Relaxed surfaces of Cs2Zn3Te4 (Ibam)

Miller indices refer to the conventional cell with roughly a = 6.5 Å, b = 12.3 Å, c = 15.1 Å. A slab's termination, or an adsorbate's site, needn't be the most stable one. Unless it was free, the lattice is the bulk crystal's, which may come from another functional.

A (001) slab (8 Cs, 16 Te and 12 Zn atoms), relaxed in r2SCAN:
36
Lattice="6.4487 0 0 0 12.7365 0 0 0 31.7881" pbc="T T F"
Cs 4.632 4.916 8.734
Cs 5.041 11.285 8.734
Te 4.627 1.709 10.532
Te 1.421 4.689 10.524
Te 5.046 8.077 10.532
Te 1.803 11.058 10.524
Zn 3.187 0.02 12.037
Zn 6.444 2.917 12.017
Zn 0.038 6.388 12.037
Zn 3.229 9.286 12.017
Zn 3.169 3.413 12.073
Zn 0.055 9.781 12.073
Te 4.982 4.709 13.522
Te 4.691 11.078 13.522
Te 1.736 1.656 13.574
Te 1.488 8.024 13.574
Cs 4.944 1.562 15.882
Cs 1.72 4.806 15.906
Cs 4.729 7.93 15.882
Cs 1.505 11.174 15.906
Te 4.961 4.713 18.215
Te 4.712 11.081 18.215
Te 1.757 1.659 18.266
Te 1.467 8.027 18.266
Zn 6.393 2.955 19.716
Zn 3.28 9.323 19.716
Zn 3.22 3.451 19.771
Zn 6.411 6.348 19.751
Zn 0.004 9.819 19.771
Zn 3.262 12.717 19.751
Te 4.646 1.679 21.265
Te 1.403 4.66 21.256
Te 5.027 8.047 21.265
Te 1.821 11.028 21.256
Cs 1.408 1.452 23.054
Cs 1.817 7.82 23.054

A (001) slab (8 Cs, 16 Te and 12 Zn atoms), relaxed in r2SCAN with the first 14 atoms held:
36
Lattice="6.4487 0 0 0 12.7365 0 0 0 29.4467" pbc="T T F"
Cs 1.488 1.556 13.553
Cs 4.712 4.812 13.553
Cs 1.737 7.925 13.553
Cs 4.961 11.18 13.553
Te 4.678 1.668 15.894
Te 1.454 4.7 15.894
Te 4.995 8.037 15.894
Te 1.77 11.068 15.894
Zn 3.224 0 17.405
Zn 0 2.942 17.405
Zn 3.224 3.426 17.405
Zn 0 6.368 17.405
Zn 3.224 9.31 17.405
Zn 0 9.795 17.405
Te 1.84 1.693 8.506
Te 5.064 4.675 8.506
Te 1.385 8.061 8.506
Te 4.609 11.043 8.506
Zn 6.44 2.888 9.891
Zn 3.216 3.48 9.891
Zn 3.233 9.257 9.891
Zn 0.008 9.848 9.891
Zn 3.224 0 9.97
Zn 0 6.368 9.97
Te 4.721 1.647 11.545
Te 1.497 4.721 11.545
Te 4.952 8.016 11.545
Te 1.727 11.089 11.545
Te 1.738 1.649 18.995
Te 4.963 4.719 18.995
Te 1.486 8.018 18.995
Te 4.71 11.087 18.995
Cs 4.939 1.55 20.92
Cs 1.715 4.818 20.92
Cs 4.734 7.918 20.92
Cs 1.509 11.186 20.92

A (123) slab (12 Cs, 24 Te and 18 Zn atoms), relaxed in r2SCAN:
54
Lattice="10.5026 0 0 -3.7632 17.7314 0 0 0 25.1331" pbc="T T F"
Zn 0.141 14.186 8.824
Te 2.713 14.534 8.756
Zn 3.118 0.884 8.904
Zn 2.18 4.976 8.941
Te 5.662 1.162 8.98
Te 1.254 2.591 8.968
Cs 8.146 4.221 9.114
Te 4.613 5.913 9.053
Te 3.8 10.265 9.146
Te 0.516 6.93 9.168
Cs 5.406 17.418 9.197
Cs 7.346 8.741 9.288
Te -0.481 11.789 9.304
Cs 6.343 13.158 9.372
Te -1.405 16.165 9.369
Zn 2.863 7.895 9.843
Zn 2.087 12.128 9.979
Zn 1.61 16.465 10.12
Zn 5.823 1.583 11.608
Zn 4.965 5.891 11.692
Zn 4.196 10.166 11.807
Te 8.427 1.941 12.302
Te 7.546 6.289 12.416
Cs -0.224 9.321 12.372
Cs 0.707 4.822 12.499
Te 6.622 10.995 12.492
Te 5.77 15.381 12.509
Cs 1.653 0.603 12.634
Te 3.33 7.775 12.624
Te 2.477 12.161 12.641
Te 1.553 16.867 12.717
Te 4.436 3.483 12.831
Cs -1.179 13.834 12.762
Zn 4.903 12.989 13.326
Zn 4.134 17.265 13.441
Zn 7.04 3.841 13.525
Zn 7.489 6.691 15.013
Zn 7.012 11.028 15.155
Zn 6.237 15.26 15.29
Te 0.001 6.99 15.764
Cs 2.756 9.998 15.761
Te -0.922 11.366 15.829
Cs 1.753 14.415 15.845
Cs 3.693 5.737 15.936
Cs 4.717 1.203 16.019
Te 5.299 12.891 15.987
Te -1.92 16.225 15.966
Te 4.486 17.243 16.081
Zn 0.179 0.449 16.192
Te 1.105 2.833 16.165
Te 7.2 4.262 16.153
Zn -0.758 4.54 16.229
Zn -1.545 8.97 16.31
Te 6.386 8.622 16.378

A (010) slab (8 Cs, 16 Te and 12 Zn atoms), relaxed in r2SCAN:
36
Lattice="6.4487 0 0 0 15.4081 0 0 0 28.6321" pbc="T T F"
Cs 1.616 0 9.29
Cs 4.832 7.704 9.29
Te 4.837 2.259 9.686
Te 1.611 5.445 9.686
Te 1.611 9.963 9.686
Te 4.837 13.149 9.686
Zn 0 3.852 10.894
Zn 3.224 3.852 10.891
Zn 0 11.556 10.894
Zn 3.224 11.556 10.891
Cs 4.835 0 12.738
Cs 1.614 7.704 12.738
Te 1.611 2.352 12.765
Te 4.837 5.352 12.765
Te 4.837 10.056 12.765
Te 1.611 13.056 12.765
Zn 0 3.852 14.316
Zn 3.224 3.852 14.316
Zn 0 11.556 14.316
Zn 3.224 11.556 14.316
Cs 1.61 0 15.894
Te 4.836 2.352 15.868
Te 1.613 5.352 15.868
Cs 4.838 7.704 15.894
Te 1.613 10.056 15.868
Te 4.836 13.056 15.868
Zn 0 3.852 17.741
Zn 3.224 3.852 17.738
Zn 0 11.556 17.741
Zn 3.224 11.556 17.738
Te 1.613 2.259 18.946
Te 4.836 5.445 18.946
Te 4.836 9.963 18.946
Te 1.613 13.149 18.946
Cs 4.841 0 19.342
Cs 1.608 7.704 19.342

A (112) slab (12 Cs, 24 Te and 18 Zn atoms), relaxed in r2SCAN:
54
Lattice="10.5026 0 0 4.7595 13.0699 0 0 0 30.2092" pbc="T T F"
Te 5.35 4.794 8.509
Cs 12.08 5.844 8.757
Zn 5.838 7.331 8.76
Te 8.454 7.573 8.938
Te 3.99 8.963 9.287
Zn 7.54 5.223 9.714
Cs 10.924 10.476 9.853
Zn 4.921 11.269 9.874
Te 7.36 12.123 10.223
Te 9.019 0.049 10.602
Cs 5.352 1.792 11.026
Zn 0.868 0.722 11.543
Te 1.811 3.216 11.497
Zn 8.645 7.303 11.597
Te 8.107 4.604 12.131
Te 11.23 7.437 12.344
Cs 4.41 6.083 12.352
Zn 10.711 4.854 12.838
Zn 7.749 11.392 12.763
Te 7.246 8.787 13.264
Cs 13.956 10.171 13.323
Te 10.317 11.607 13.535
Zn 2.212 2.403 14.059
Zn 9.858 8.968 14.05
Te 6.109 12.974 14.163
Cs 8.259 1.351 14.326
Te 4.657 3.091 14.834
Te 10.985 4.098 15.376
Cs 7.383 5.838 15.883
Te 3.79 7.285 16.046
Zn 2.928 4.786 16.15
Zn 10.543 11.291 16.159
Te 10.084 8.652 16.675
Cs 6.445 10.088 16.886
Te 13.156 11.472 16.945
Zn 4.931 2.335 17.371
Zn 12.653 8.867 17.446
Cs 0.729 1.106 17.857
Te 9.171 12.822 17.865
Te 7.535 2.585 18.078
Zn 11.757 12.956 18.613
Te 3.329 3.973 18.712
Zn 4.271 6.467 18.667
Cs 10.29 5.397 19.183
Te 6.623 7.14 19.607
Te 13.041 8.136 19.986
Zn 4.978 8.99 20.335
Cs 9.478 9.782 20.356
Zn 8.102 1.966 20.495
Te 5.909 11.296 20.922
Te 11.948 12.686 21.272
Zn 14.564 12.928 21.45
Cs 3.562 1.345 21.452
Te 10.292 2.395 21.7
